Relaxed crystal structures

Na2CaI4 (Cmmm), relaxed in r2SCAN+rVV10:
{"group": "Cmmm", "cell": {"a": 8.964, "b": 12.746, "c": 4.499}, "sites": [["Na", "4e", 0.25, 0.25, 0], ["Ca", "2c", 0.5, 0, 0.5], ["I", "4g", 0.2552, 0, 0], ["I", "4j", 0, 0.2541, 0.5]]}

Li2BeI4 (I-42m), relaxed in r2SCAN+rVV10:
{"group": "I-42m", "cell": {"a": 6.329, "c": 11.492}, "sites": [["Li", "4d", 0, 0.5, 0.25], ["Be", "2a", 0, 0, 0], ["I", "8i", 0.2282, 0.2282, 0.1141]]}

Li2BeI4 (I-4), relaxed in r2SCAN+rVV10:
{"group": "I-4", "cell": {"a": 6.093, "c": 11.966}, "sites": [["Be", "2a", 0, 0, 0], ["Li", "2b", 0, 0, 0.5], ["Li", "2c", 0, 0.5, 0.25], ["I", "8g", 0.237, 0.2146, 0.1213]]}

CaF2 (Fm-3m), relaxed in r2SCAN+rVV10:
{"group": "Fm-3m", "cell": {"a": 5.418}, "sites": [["Ca", "4a", 0, 0, 0], ["F", "8c", 0.25, 0.25, 0.25]]}

Li2CaI4 (C2/m), relaxed in r2SCAN+rVV10:
{"group": "C2/m", "cell": {"a": 14.674, "b": 4.573, "c": 7.646, "beta": 104.18}, "sites": [["Li", "4i", 0.3178, 0, 0.4011], ["Ca", "2a", 0, 0, 0], ["I", "4i", 0.1257, 0, 0.3988], ["I", "4i", 0.3741, 0, 0.0877]]}

Li2CaI4 (Cmmm), relaxed in r2SCAN+rVV10:
{"group": "Cmmm", "cell": {"a": 8.553, "b": 12.194, "c": 4.343}, "sites": [["Li", "4e", 0.25, 0.25, 0], ["Ca", "2c", 0.5, 0, 0.5], ["I", "4g", 0.2425, 0, 0], ["I", "4j", 0, 0.2461, 0.5]]}
